Relaxed structures from a DFT study of the Σ9 (114)[1-10] symmetric tilt grain boundary in CsCl-type IrAl

They can include metastable forms and reference structures, such as a clean host or a free molecule. Learned potentials proposed many of the starting structures, and made any amorphous part.

One form of the boundary (34 Al and 34 Ir atoms), relaxed in r2SCAN:
68
Lattice="4.2336 0 0 0 8.9808 0 0 0 24.9569" pbc="T T T"
Al 2.117 2.066 0.046
Ir 0 6.564 0.031
Al 0 4.063 0.752
Ir 2.117 8.55 0.753
Al 2.117 6.03 1.443
Ir 0 1.549 1.468
Ir 2.117 3.533 2.117
Al 0 8.016 2.197
Ir 0 5.518 2.845
Al 2.117 1.112 2.971
Ir 2.117 7.472 3.553
Al 0 2.962 3.661
Ir 0 0.501 4.248
Al 2.117 4.944 4.242
Al 0 6.979 5.411
Ir 0 4.504 5.567
Al 2.117 8.841 5.593
Ir 2.117 2.308 6.065
Ir 0 0.326 6.924
Al 2.117 4.901 6.9
Al 0 2.833 7.461
Ir 2.117 7.342 7.604
Al 2.117 0.9 8.248
Ir 0 5.368 8.312
Ir 2.117 3.362 8.961
Al 0 7.839 8.954
Ir 0 1.381 9.694
Al 2.117 5.88 9.683
Al 0 3.889 10.353
Ir 2.117 8.387 10.422
Al 2.117 1.896 11.097
Ir 0 6.402 11.12
Ir 2.117 4.391 11.769
Al 0 8.897 11.823
Ir 0 2.417 12.509
Al 2.117 6.915 12.524
Ir 2.117 0.431 13.231
Al 0 4.918 13.23
Al 2.117 2.951 13.921
Ir 0 7.431 13.946
Ir 2.117 5.448 14.595
Al 0 0.965 14.675
Ir 0 3.463 15.324
Al 2.117 7.869 15.449
Ir 2.117 1.509 16.031
Al 0 6.019 16.139
Al 2.117 4.036 16.72
Ir 0 8.48 16.726
Al 0 2.002 17.889
Ir 0 4.477 18.046
Al 2.117 0.14 18.072
Ir 2.117 6.673 18.543
Al 2.117 4.08 19.378
Ir 0 8.655 19.402
Al 0 6.148 19.939
Ir 2.117 1.639 20.083
Al 2.117 8.081 20.726
Ir 0 3.613 20.791
Al 0 1.142 21.432
Ir 2.117 5.619 21.439
Al 2.117 3.101 22.162
Ir 0 7.6 22.172
Al 0 5.092 22.832
Ir 2.117 0.594 22.901
Ir 0 2.578 23.599
Al 2.117 7.085 23.575
Ir 2.117 4.589 24.247
Al 0 0.084 24.301

One form of the boundary (34 Al and 34 Ir atoms), relaxed in r2SCAN:
68
Lattice="4.2336 0 0 0 8.9808 0 0 0 24.9295" pbc="T T T"
Al 0 2.245 0.009
Ir 2.117 6.736 0.009
Al 2.117 4.237 0.744
Ir 0 8.726 0.69
Ir 2.117 1.73 1.405
Al 0 6.221 1.433
Ir 0 3.717 2.132
Al 2.117 8.203 2.15
Al 0 1.215 2.847
Ir 2.117 5.712 2.831
Ir 0 7.677 3.531
Al 2.117 3.147 3.595
Ir 2.117 0.677 4.183
Al 0 5.258 4.272
Ir 0 2.665 4.94
Al 2.117 7.176 5.223
Ir 2.117 4.669 5.545
Al 0 0.148 5.586
Ir 2.117 0.179 6.938
Al 0 4.638 6.897
Al 2.117 2.686 7.26
Ir 0 7.155 7.543
Al 0 0.767 8.211
Ir 2.117 5.167 8.3
Al 2.117 7.637 8.888
Ir 0 3.186 8.952
Al 0 5.706 9.636
Ir 2.117 1.222 9.652
Al 2.117 3.712 10.333
Ir 0 8.207 10.351
Al 0 1.731 11.05
Ir 2.117 6.221 11.079
Al 2.117 8.727 11.739
Ir 0 4.235 11.794
Ir 2.117 2.245 12.474
Al 0 6.736 12.474
Ir 0 0.255 13.154
Al 2.117 4.744 13.209
Al 0 2.76 13.898
Ir 2.117 7.251 13.869
Al 2.117 0.778 14.615
Ir 0 5.264 14.596
Ir 2.117 3.269 15.296
Al 0 7.766 15.312
Ir 0 1.304 15.996
Al 2.117 5.834 16.06
Ir 2.117 8.304 16.648
Al 0 3.723 16.737
Ir 0 6.316 17.405
Al 2.117 1.804 17.688
Ir 2.117 4.312 18.009
Al 0 8.833 18.05
Al 0 4.343 19.362
Ir 2.117 8.802 19.403
Al 2.117 6.295 19.725
Ir 0 1.826 20.008
Al 0 8.213 20.676
Ir 2.117 3.813 20.765
Al 2.117 1.344 21.353
Ir 0 5.795 21.416
Al 0 3.275 22.101
Ir 2.117 7.759 22.117
Ir 0 0.774 22.816
Al 2.117 5.269 22.798
Ir 2.117 2.76 23.543
Al 0 7.25 23.515
Al 2.117 0.254 24.204
Ir 0 4.745 24.258

One form of the boundary (34 Al and 34 Ir atoms), relaxed in r2SCAN:
68
Lattice="4.2336 0 0 0 8.9808 0 0 0 24.9568" pbc="T T T"
Ir 2.117 7.068 0.016
Ir 0 0.099 0.665
Al 2.117 4.574 0.718
Ir 2.117 2.073 1.405
Al 0 6.556 1.42
Ir 0 4.059 2.127
Al 2.117 8.553 2.126
Al 0 1.539 2.817
Ir 2.117 6.039 2.842
Ir 0 8.023 3.491
Al 2.117 3.525 3.571
Ir 2.117 1.027 4.219
Al 0 5.602 4.345
Ir 0 2.981 4.927
Al 2.117 7.451 5.035
Al 0 0.454 5.616
Ir 2.117 4.991 5.622
Al 2.117 2.489 6.787
Ir 2.117 0.014 6.941
Al 0 4.351 6.967
Ir 0 6.798 7.439
Al 0 0.411 8.274
Ir 2.117 4.817 8.298
Al 2.117 7.324 8.835
Ir 0 2.852 8.978
Al 0 5.391 9.622
Ir 2.117 0.878 9.686
Al 2.117 3.349 10.328
Ir 0 7.853 10.335
Al 0 1.39 11.057
Ir 2.117 5.872 11.068
Al 2.117 8.38 11.728
Ir 0 3.897 11.796
Ir 2.117 1.913 12.495
Al 0 6.387 12.471
Ir 0 8.882 13.143
Al 2.117 4.407 13.197
Al 0 2.425 13.898
Ir 2.117 6.908 13.883
Al 2.117 0.428 14.605
Ir 0 4.922 14.606
Ir 2.117 2.941 15.32
Al 0 7.442 15.295
Ir 0 0.958 15.97
Al 2.117 5.456 16.05
Ir 2.117 7.954 16.698
Al 0 3.379 16.823
Ir 0 5.999 17.405
Al 2.117 1.529 17.513
Ir 2.117 3.99 18.1
Al 0 8.527 18.094
Al 2.117 6.492 19.265
Al 0 4.63 19.446
Ir 2.117 8.967 19.419
Ir 0 2.182 19.917
Ir 2.117 4.164 20.777
Al 0 8.569 20.752
Al 2.117 1.657 21.313
Ir 0 6.128 21.457
Al 0 3.59 22.1
Ir 2.117 8.103 22.165
Ir 0 1.128 22.813
Al 2.117 5.631 22.806
Ir 2.117 3.109 23.546
Al 0 7.59 23.536
Al 2.117 0.601 24.206
Ir 0 5.084 24.275
Al 0 2.594 24.949

One form of the boundary (70 Al and 70 Ir atoms), relaxed in r2SCAN:
140
Lattice="8.4672 0 0 4.2336 8.9808 0 0 0 26.0936" pbc="T T T"
Al 5.291 2.776 0.525
Al 9.525 2.787 0.52
Ir 7.404 7.284 0.542
Ir 11.645 7.284 0.509
Ir 1.056 0.295 1.206
Ir 5.291 0.288 1.221
Al 3.174 4.764 1.239
Al 7.407 4.769 1.259
Ir 3.171 2.272 1.934
Ir 7.411 2.271 1.945
Al 9.527 6.762 1.928
Al 5.29 6.787 1.966
Ir 5.289 4.24 2.638
Ir 9.526 4.252 2.647
Al 7.409 8.719 2.694
Al 11.64 8.719 2.684
Ir 3.173 6.233 3.28
Ir 7.41 6.232 3.295
Al 1.057 1.809 3.358
Al 5.292 1.788 3.38
Ir 9.525 8.219 4.01
Ir 5.289 8.254 4.102
Al 3.136 3.744 4.212
Al 7.448 3.74 4.218
Ir 3.2 1.258 4.684
Ir 7.381 1.252 4.689
Al 5.292 5.749 4.671
Al 9.526 5.767 4.717
Ir 5.288 3.205 5.573
Al 1.058 1.229 5.949
Ir 3.218 5.575 6.019
Ir 7.366 5.569 6.028
Al 7.162 8.069 6.14
Al 11.892 8.073 6.15
Al 5.293 0.591 6.18
Ir 9.526 7.099 6.856
Ir 3.19 1.625 7.316
Ir 7.399 1.629 7.323
Al 5.294 5.952 7.345
Al 3.232 4.05 7.915
Al 7.354 4.052 7.927
Ir 5.297 8.611 7.928
Al 1.059 2.179 8.639
Al 5.295 2.191 8.591
Ir 3.191 6.6 8.61
Ir 7.396 6.602 8.618
Al 3.266 0.11 9.261
Al 7.324 0.111 9.261
Ir 9.528 4.64 9.306
Ir 5.291 4.625 9.462
Al 9.527 7.203 9.83
Al 5.294 7.142 10.034
Ir 3.184 2.641 10.061
Ir 7.403 2.646 10.076
Al 3.147 5.173 10.723
Al 7.438 5.174 10.73
Ir 1.06 0.662 10.75
Ir 5.293 0.663 10.754
Al 9.526 3.197 11.413
Ir 7.423 7.667 11.441
Ir 11.63 7.661 11.427
Al 5.295 3.149 11.496
Al 3.173 1.176 12.151
Al 7.413 1.176 12.152
Ir 5.292 5.686 12.203
Ir 9.527 5.7 12.162
Ir 3.169 3.686 12.848
Ir 7.417 3.693 12.874
Al 5.293 8.171 12.862
Al 9.527 8.18 12.863
Ir 1.056 1.697 13.556
Ir 5.297 1.697 13.589
Al 3.176 6.193 13.567
Al 7.41 6.205 13.572
Al 5.294 4.211 14.306
Al 9.527 4.216 14.286
Ir 7.409 8.692 14.268
Ir 11.644 8.686 14.253
Al 3.174 2.219 14.975
Al 7.411 2.194 15.013
Ir 5.289 6.71 14.992
Ir 9.53 6.709 14.981
Al 1.061 0.262 15.731
Al 5.292 0.262 15.741
Ir 3.174 4.728 15.693
Ir 7.412 4.741 15.685
Ir 5.291 2.749 16.342
Ir 9.528 2.747 16.327
Al 7.408 7.192 16.427
Al 11.644 7.172 16.405
Ir 7.412 0.726 17.149
Ir 3.175 0.762 17.057
Al 5.253 5.241 17.265
Al 9.565 5.237 17.259
Al 7.409 3.232 17.718
Ir 5.32 7.729 17.736
Ir 9.501 7.723 17.73
Al 3.175 3.214 17.764
Ir 7.413 5.775 18.62
Al 11.642 7.752 18.996
Ir 5.335 3.411 19.074
Ir 9.483 3.405 19.066
Al 0.809 0.908 19.197
Al 5.538 0.912 19.186
Al 7.408 8.39 19.227
Ir 3.175 1.882 19.902
Al 7.407 3.029 20.392
Ir 5.302 7.351 20.37
Ir 9.511 7.356 20.362
Ir 7.404 0.37 20.975
Al 5.347 4.929 20.974
Al 9.469 4.931 20.962
Al 7.406 6.79 21.638
Ir 5.304 2.379 21.665
Ir 9.51 2.381 21.657
Al 11.642 6.802 21.686
Al 5.377 8.87 22.308
Al 9.434 8.871 22.308
Ir 3.172 4.341 22.353
Ir 7.409 4.356 22.509
Al 3.174 1.777 22.877
Al 7.407 1.839 23.081
Ir 5.297 6.334 23.123
Ir 9.517 6.339 23.108
Al 5.263 3.807 23.777
Al 9.553 3.808 23.769
Ir 7.408 8.318 23.801
Ir 11.641 8.319 23.797
Ir 1.071 1.32 24.474
Ir 5.278 1.314 24.487
Al 3.175 5.784 24.46
Al 7.405 5.831 24.543
Ir 3.174 3.281 25.208
Ir 7.408 3.295 25.25
Al 5.288 7.805 25.199
Al 9.528 7.805 25.197
Al 3.174 0.8 25.91
Al 7.407 0.81 25.909
Ir 5.283 5.288 25.921
Ir 9.532 5.294 25.894

One form of the boundary (34 Al and 34 Ir atoms), relaxed in r2SCAN:
68
Lattice="4.2336 0 0 0 8.9808 0 0 0 24.9566" pbc="T T T"
Al 2.117 3.89 0.728
Ir 0 8.388 0.66
Ir 2.117 1.383 1.388
Al 0 5.882 1.399
Ir 0 3.363 2.121
Al 2.117 7.841 2.128
Al 0 0.901 2.834
Ir 2.117 5.37 2.77
Ir 0 7.344 3.478
Al 2.117 2.834 3.621
Ir 2.117 0.327 4.158
Al 0 4.902 4.182
Ir 0 2.309 5.017
Ir 2.117 4.504 5.515
Al 0 8.842 5.489
Al 2.117 6.98 5.667
Ir 2.117 0.5 6.834
Al 0 4.944 6.84
Al 2.117 2.96 7.421
Ir 0 7.471 7.529
Al 0 1.111 8.112
Ir 2.117 5.517 8.237
Al 2.117 8.015 8.885
Ir 0 3.532 8.965
Ir 2.117 1.548 9.614
Al 0 6.029 9.639
Al 2.117 4.062 10.33
Ir 0 8.548 10.329
Al 0 2.064 11.036
Ir 2.117 6.562 11.051
Al 2.117 0.083 11.738
Ir 0 4.588 11.791
Ir 2.117 2.577 12.44
Al 0 7.084 12.464
Ir 0 0.593 13.138
Al 2.117 5.09 13.207
Al 0 3.099 13.877
Ir 2.117 7.598 13.867
Al 2.117 1.14 14.606
Ir 0 5.617 14.599
Ir 2.117 3.611 15.248
Al 0 8.08 15.312
Ir 0 1.637 15.956
Al 2.117 6.147 16.099
Ir 2.117 8.653 16.636
Al 0 4.079 16.661
Ir 0 6.672 17.495
Al 0 0.139 17.967
Ir 2.117 4.477 17.994
Al 2.117 2.001 18.145
Al 0 4.037 19.319
Ir 2.117 8.481 19.313
Al 2.117 6.02 19.899
Ir 0 1.51 20.007
Al 0 7.87 20.59
Ir 2.117 3.464 20.715
Al 2.117 0.966 21.363
Ir 0 5.449 21.443
Al 0 2.952 22.117
Ir 2.117 7.433 22.092
Ir 0 0.432 22.807
Al 2.117 4.919 22.808
Ir 2.117 2.418 23.529
Al 0 6.916 23.515
Al 2.117 8.898 24.216
Ir 0 4.393 24.27
Al 0 1.897 24.942
Ir 2.117 6.404 24.918

The cleaved cell (34 Al and 34 Ir atoms), relaxed in r2SCAN:
68
Lattice="4.2336 0 0 0 8.9808 0 0 0 37.9569" pbc="T T F"
Al 2.12 8.963 7.226
Ir 0.003 4.319 7.307
Al 0.003 6.741 7.766
Ir 2.12 2.315 7.893
Ir 0.003 0.25 8.438
Al 2.12 4.878 8.388
Al 0.003 2.775 9.173
Ir 2.12 7.31 9.181
Al 2.12 0.88 9.907
Ir 0.003 5.366 9.969
Al 0.003 7.868 10.582
Ir 2.12 3.391 10.651
Ir 0.003 1.379 11.338
Al 2.12 5.879 11.317
Al 0.003 3.882 12.031
Ir 2.12 8.381 12.039
Al 2.12 1.9 12.746
Ir 0.003 6.399 12.75
Ir 2.12 4.4 13.434
Al 0.003 8.891 13.466
Ir 0.003 2.416 14.166
Al 2.12 6.914 14.164
Ir 2.12 0.428 14.864
Al 0.003 4.92 14.882
Al 2.12 2.95 15.572
Ir 0.003 7.428 15.581
Ir 2.12 5.449 16.247
Al 0.003 0.959 16.317
Ir 0.003 3.462 16.976
Al 2.12 7.867 17.092
Ir 2.12 1.502 17.669
Al 0.003 6.019 17.782
Al 2.12 4.022 18.371
Ir 0.003 8.476 18.366
Al 0.003 2.006 19.523
Al 2.12 0.146 19.711
Ir 0.003 4.479 19.69
Ir 2.12 6.685 20.188
Al 2.12 4.103 21.029
Ir 0.003 8.674 21.033
Al 0.003 6.162 21.58
Ir 2.12 1.657 21.719
Ir 0.003 3.634 22.439
Al 2.12 8.098 22.363
Al 0.003 1.165 23.067
Ir 2.12 5.637 23.09
Al 2.12 3.124 23.807
Ir 0.003 7.621 23.797
Ir 2.12 0.619 24.524
Al 0.003 5.112 24.48
Ir 0.003 2.609 25.234
Al 2.12 7.107 25.211
Al 0.003 0.104 25.921
Ir 2.12 4.609 25.915
Al 2.12 2.1 26.643
Ir 0.003 6.583 26.621
Ir 2.12 8.594 27.309
Al 0.003 4.091 27.372
Ir 0.003 1.584 27.999
Al 2.12 6.085 28.05
Ir 2.12 3.537 28.774
Al 0.003 7.98 28.783
Ir 0.003 5.46 29.514
Al 2.12 1.105 29.572
Ir 2.12 7.524 30.068
Al 0.003 2.967 30.187
Ir 0.003 0.54 30.653
Al 2.12 5.19 30.731

The cleaved cell (34 Al and 34 Ir atoms), relaxed in r2SCAN:
68
Lattice="4.2336 0 0 0 8.9808 0 0 0 37.9569" pbc="T T F"
Al 2.12 4.059 6.657
Ir 0.003 4.356 7.823
Al 2.12 8.971 7.911
Al 0.003 6.745 8.385
Ir 2.12 2.344 8.512
Ir 0.003 0.254 9.138
Al 2.12 4.913 9.147
Al 0.003 2.793 9.768
Ir 2.12 7.323 9.872
Al 2.12 0.874 10.577
Ir 0.003 5.358 10.623
Ir 2.12 3.375 11.299
Al 0.003 7.863 11.258
Ir 0.003 1.385 12.002
Al 2.12 5.88 11.99
Al 0.003 3.88 12.684
Ir 2.12 8.383 12.717
Al 2.12 1.901 13.409
Ir 0.003 6.402 13.427
Ir 2.12 4.399 14.093
Al 0.003 8.897 14.132
Ir 0.003 2.418 14.829
Al 2.12 6.916 14.834
Ir 2.12 0.432 15.539
Al 0.003 4.92 15.544
Al 2.12 2.954 16.236
Ir 0.003 7.433 16.255
Ir 2.12 5.449 16.909
Al 0.003 0.961 16.982
Ir 0.003 3.46 17.643
Al 2.12 7.862 17.767
Ir 2.12 1.506 18.343
Al 0.003 6.021 18.445
Al 2.12 4.045 19.035
Ir 0.003 8.482 19.035
Al 0.003 2.014 20.147
Al 2.12 0.152 20.384
Ir 0.003 4.487 20.357
Ir 2.12 6.694 20.858
Al 2.12 4.121 21.696
Ir 0.003 8.685 21.702
Al 0.003 6.172 22.244
Ir 2.12 1.668 22.394
Al 2.12 8.114 23.032
Ir 0.003 3.646 23.103
Al 0.003 1.18 23.733
Ir 2.12 5.655 23.747
Al 2.12 3.146 24.478
Ir 0.003 7.638 24.455
Al 0.003 5.127 25.14
Ir 2.12 0.643 25.193
Ir 0.003 2.628 25.894
Al 2.12 7.127 25.88
Al 0.003 0.124 26.579
Ir 2.12 4.643 26.562
Ir 0.003 6.613 27.242
Al 2.12 2.142 27.329
Al 0.003 4.118 28.019
Ir 2.12 8.61 27.954
Ir 0.003 1.603 28.649
Al 2.12 6.052 28.785
Ir 2.12 3.571 29.421
Al 0.003 8.04 29.403
Ir 0.003 5.547 30.031
Al 2.12 1.165 30.21
Ir 2.12 7.648 30.639
Al 0.003 3.079 30.781
Ir 0.003 0.603 31.3
